Relaxed surfaces of YSc4O (Cmcm)

Miller indices refer to the conventional cell with roughly a = 5.0 Å, b = 15.6 Å, c = 6.4 Å. A slab's termination, or an adsorbate's site, needn't be the most stable one. Unless it was free, the lattice is the bulk crystal's, which may come from another functional.

A (100) slab (6 O, 24 Sc and 6 Y atoms), relaxed in RPBE:
36
Lattice="6.4778 0 0 0 15.7448 0 0 0 20.433" pbc="T T F"
Sc 4.858 3.388 7.428
Sc 1.619 12.356 7.428
Y 1.619 3.142 7.541
Y 4.858 12.602 7.541
O 1.619 7.876 7.74
O 4.858 7.869 7.74
Sc 0.007 6.349 7.897
Sc 3.232 6.349 7.897
Sc 3.246 9.396 7.897
Sc 6.471 9.396 7.897
Sc 4.858 0.196 8.048
Sc 1.619 15.549 8.048
O 4.858 0.068 10.216
Sc 0.069 1.611 10.216
Sc 3.17 1.611 10.216
Y 4.858 4.516 10.216
Sc 1.619 4.663 10.216
Sc 1.619 7.843 10.216
Sc 4.858 7.902 10.216
Sc 4.858 11.081 10.216
Y 1.619 11.228 10.216
Sc 3.308 14.134 10.216
Sc 6.409 14.134 10.216
O 1.619 15.677 10.216
Sc 4.858 0.196 12.385
Sc 1.619 15.549 12.385
Sc 0.007 6.349 12.536
Sc 3.232 6.349 12.536
Sc 3.246 9.396 12.536
Sc 6.471 9.396 12.536
O 1.619 7.876 12.693
O 4.858 7.869 12.693
Y 1.619 3.142 12.892
Y 4.858 12.602 12.892
Sc 4.858 3.388 13.005
Sc 1.619 12.356 13.005

A (100) slab with H added as an adsorbate (1 H, 6 O, 24 Sc and 6 Y atoms), relaxed in RPBE with the first 24 atoms held:
37
Lattice="6.4778 0 0 0 15.7448 0 0 0 20.433" pbc="T T F"
Sc 4.858 3.388 6.178
Sc 1.619 12.356 6.178
Y 1.619 3.142 6.291
Y 4.858 12.602 6.291
O 1.619 7.876 6.49
O 4.858 7.869 6.49
Sc 0.007 6.349 6.647
Sc 3.232 6.349 6.647
Sc 3.246 9.396 6.647
Sc 6.471 9.396 6.647
Sc 4.858 0.196 6.798
Sc 1.619 15.549 6.798
O 4.858 0.068 8.966
Sc 0.069 1.611 8.966
Sc 3.17 1.611 8.966
Y 4.858 4.516 8.966
Sc 1.619 4.663 8.966
Sc 1.619 7.843 8.966
Sc 4.858 7.902 8.966
Sc 4.858 11.081 8.966
Y 1.619 11.228 8.966
Sc 3.308 14.134 8.966
Sc 6.409 14.134 8.966
O 1.619 15.677 8.966
Sc 4.876 0.275 11.184
Sc 1.613 15.726 11.162
Sc 0.021 6.423 11.278
Sc 3.226 6.454 11.265
Sc 3.247 9.439 11.289
Sc 6.472 9.431 11.292
O 1.619 7.898 11.473
O 4.866 7.878 11.452
Sc 6.42 3.052 11.596
Y 4.857 12.575 11.646
Sc 1.613 12.421 11.743
Y 3.196 3.06 11.809
H 4.956 1.916 12.602

A (100) slab with H added as an adsorbate (1 H, 6 O, 24 Sc and 6 Y atoms), relaxed in RPBE with the first 24 atoms held:
37
Lattice="6.4778 0 0 0 15.7448 0 0 0 20.433" pbc="T T F"
Sc 4.858 3.388 6.178
Sc 1.619 12.356 6.178
Y 1.619 3.142 6.291
Y 4.858 12.602 6.291
O 1.619 7.876 6.49
O 4.858 7.869 6.49
Sc 0.007 6.349 6.647
Sc 3.232 6.349 6.647
Sc 3.246 9.396 6.647
Sc 6.471 9.396 6.647
Sc 4.858 0.196 6.798
Sc 1.619 15.549 6.798
O 4.858 0.068 8.966
Sc 0.069 1.611 8.966
Sc 3.17 1.611 8.966
Y 4.858 4.516 8.966
Sc 1.619 4.663 8.966
Sc 1.619 7.843 8.966
Sc 4.858 7.902 8.966
Sc 4.858 11.081 8.966
Y 1.619 11.228 8.966
Sc 3.308 14.134 8.966
Sc 6.409 14.134 8.966
O 1.619 15.677 8.966
Sc 1.619 15.504 11.126
Sc 4.858 0.259 11.155
Sc 3.241 9.411 11.272
Sc 6.475 9.411 11.272
Sc 3.285 6.36 11.391
Sc 6.432 6.36 11.391
O 1.619 7.856 11.44
O 4.858 7.942 11.434
Y 1.619 3.065 11.647
Y 4.858 12.626 11.645
Sc 4.858 3.569 11.781
Sc 1.619 12.344 11.753
H 4.858 5.481 12.533

A (100) slab (6 O, 24 Sc and 6 Y atoms), relaxed in RPBE with the first 24 atoms held:
36
Lattice="6.4778 0 0 0 15.7448 0 0 0 20.433" pbc="T T F"
Sc 4.858 3.388 6.178
Sc 1.619 12.356 6.178
Y 1.619 3.142 6.291
Y 4.858 12.602 6.291
O 1.619 7.876 6.49
O 4.858 7.869 6.49
Sc 0.007 6.349 6.647
Sc 3.232 6.349 6.647
Sc 3.246 9.396 6.647
Sc 6.471 9.396 6.647
Sc 4.858 0.196 6.798
Sc 1.619 15.549 6.798
O 4.858 0.068 8.966
Sc 0.069 1.611 8.966
Sc 3.17 1.611 8.966
Y 4.858 4.516 8.966
Sc 1.619 4.663 8.966
Sc 1.619 7.843 8.966
Sc 4.858 7.902 8.966
Sc 4.858 11.081 8.966
Y 1.619 11.228 8.966
Sc 3.308 14.134 8.966
Sc 6.409 14.134 8.966
O 1.619 15.677 8.966
Sc 1.619 0.007 11.185
Sc 4.897 0.189 11.15
Sc 0.004 6.44 11.268
Sc 3.214 6.445 11.272
Sc 3.243 9.44 11.29
Sc 6.468 9.439 11.289
O 4.852 7.887 11.447
Sc 0.114 3.126 11.516
O 1.612 7.901 11.473
Y 4.864 12.563 11.647
Sc 1.617 12.432 11.737
Y 3.306 3.045 11.872

A (100) slab with OH added as an adsorbate (1 H, 7 O, 24 Sc and 6 Y atoms), relaxed in RPBE with the first 24 atoms held:
38
Lattice="6.4778 0 0 0 15.7448 0 0 0 20.433" pbc="T T F"
Sc 4.858 3.388 6.178
Sc 1.619 12.356 6.178
Y 1.619 3.142 6.291
Y 4.858 12.602 6.291
O 1.619 7.876 6.49
O 4.858 7.869 6.49
Sc 0.007 6.349 6.647
Sc 3.232 6.349 6.647
Sc 3.246 9.396 6.647
Sc 6.471 9.396 6.647
Sc 4.858 0.196 6.798
Sc 1.619 15.549 6.798
O 4.858 0.068 8.966
Sc 0.069 1.611 8.966
Sc 3.17 1.611 8.966
Y 4.858 4.516 8.966
Sc 1.619 4.663 8.966
Sc 1.619 7.843 8.966
Sc 4.858 7.902 8.966
Sc 4.858 11.081 8.966
Y 1.619 11.228 8.966
Sc 3.308 14.134 8.966
Sc 6.409 14.134 8.966
O 1.619 15.677 8.966
Sc 4.882 0.223 11.124
Sc 1.595 15.596 11.121
Sc 3.235 9.349 11.228
Sc 0.004 6.348 11.293
Sc 3.23 6.336 11.279
Sc 6.464 9.401 11.278
O 1.609 7.869 11.434
O 4.857 7.864 11.442
Y 1.614 3.154 11.647
Y 4.792 12.604 11.75
Sc 4.859 3.393 11.755
Sc 1.6 12.38 11.828
O 3.082 12.598 13.263
H 3.063 12.136 14.117

A (100) slab with N added as an adsorbate (1 N, 6 O, 24 Sc and 6 Y atoms), relaxed in RPBE with the first 24 atoms held:
37
Lattice="6.4778 0 0 0 15.7448 0 0 0 20.433" pbc="T T F"
Sc 4.858 3.388 6.178
Sc 1.619 12.356 6.178
Y 1.619 3.142 6.291
Y 4.858 12.602 6.291
O 1.619 7.876 6.49
O 4.858 7.869 6.49
Sc 0.007 6.349 6.647
Sc 3.232 6.349 6.647
Sc 3.246 9.396 6.647
Sc 6.471 9.396 6.647
Sc 4.858 0.196 6.798
Sc 1.619 15.549 6.798
O 4.858 0.068 8.966
Sc 0.069 1.611 8.966
Sc 3.17 1.611 8.966
Y 4.858 4.516 8.966
Sc 1.619 4.663 8.966
Sc 1.619 7.843 8.966
Sc 4.858 7.902 8.966
Sc 4.858 11.081 8.966
Y 1.619 11.228 8.966
Sc 3.308 14.134 8.966
Sc 6.409 14.134 8.966
O 1.619 15.677 8.966
Sc 4.756 0.088 11.172
Sc 1.659 15.625 11.157
Sc 0.02 6.323 11.285
Sc 3.244 6.347 11.298
Sc 0.021 9.336 11.279
Sc 3.279 9.396 11.284
N 3.293 14.244 11.418
O 1.648 7.888 11.457
O 4.874 7.88 11.463
Y 1.642 3.209 11.64
Y 5.023 12.644 11.608
Sc 4.884 3.333 11.73
Sc 1.958 12.651 11.687

A (100) slab with N added as an adsorbate (1 N, 6 O, 24 Sc and 6 Y atoms), relaxed in RPBE with the first 24 atoms held:
37
Lattice="6.4778 0 0 0 15.7448 0 0 0 20.433" pbc="T T F"
Sc 4.858 3.388 6.178
Sc 1.619 12.356 6.178
Y 1.619 3.142 6.291
Y 4.858 12.602 6.291
O 1.619 7.876 6.49
O 4.858 7.869 6.49
Sc 0.007 6.349 6.647
Sc 3.232 6.349 6.647
Sc 3.246 9.396 6.647
Sc 6.471 9.396 6.647
Sc 4.858 0.196 6.798
Sc 1.619 15.549 6.798
O 4.858 0.068 8.966
Sc 0.069 1.611 8.966
Sc 3.17 1.611 8.966
Y 4.858 4.516 8.966
Sc 1.619 4.663 8.966
Sc 1.619 7.843 8.966
Sc 4.858 7.902 8.966
Sc 4.858 11.081 8.966
Y 1.619 11.228 8.966
Sc 3.308 14.134 8.966
Sc 6.409 14.134 8.966
O 1.619 15.677 8.966
Sc 4.84 0.213 11.138
Sc 1.623 15.662 11.162
Sc 6.396 6.37 11.348
Sc -0.001 9.41 11.28
Sc 3.235 9.421 11.278
Sc 3.293 6.381 11.365
O 1.609 7.878 11.425
Sc 3.328 3.32 11.546
N 4.831 4.83 11.518
O 4.851 7.91 11.474
Y 4.858 12.59 11.639
Sc 1.622 12.388 11.743
Y 6.432 3.194 11.846

A (100) slab (6 O, 24 Sc and 6 Y atoms), relaxed in RPBE with the first 24 atoms held:
36
Lattice="6.4778 0 0 0 15.7448 0 0 0 20.433" pbc="T T F"
Sc 4.858 3.388 6.178
Sc 1.619 12.356 6.178
Y 1.619 3.142 6.291
Y 4.858 12.602 6.291
O 1.619 7.876 6.49
O 4.858 7.869 6.49
Sc 0.007 6.349 6.647
Sc 3.232 6.349 6.647
Sc 3.246 9.396 6.647
Sc 6.471 9.396 6.647
Sc 4.858 0.196 6.798
Sc 1.619 15.549 6.798
O 4.858 0.068 8.966
Sc 0.069 1.611 8.966
Sc 3.17 1.611 8.966
Y 4.858 4.516 8.966
Sc 1.619 4.663 8.966
Sc 1.619 7.843 8.966
Sc 4.858 7.902 8.966
Sc 4.858 11.081 8.966
Y 1.619 11.228 8.966
Sc 3.308 14.134 8.966
Sc 6.409 14.134 8.966
O 1.619 15.677 8.966
Sc 4.858 0.198 11.135
Sc 1.618 15.549 11.132
Sc 0.008 6.347 11.284
Sc 3.233 6.35 11.286
Sc 3.246 9.395 11.288
Sc 6.467 9.394 11.285
O 1.62 7.879 11.444
O 4.858 7.865 11.448
Y 1.619 3.141 11.648
Y 4.847 12.601 11.648
Sc 4.858 3.387 11.758
Sc 1.606 12.354 11.758
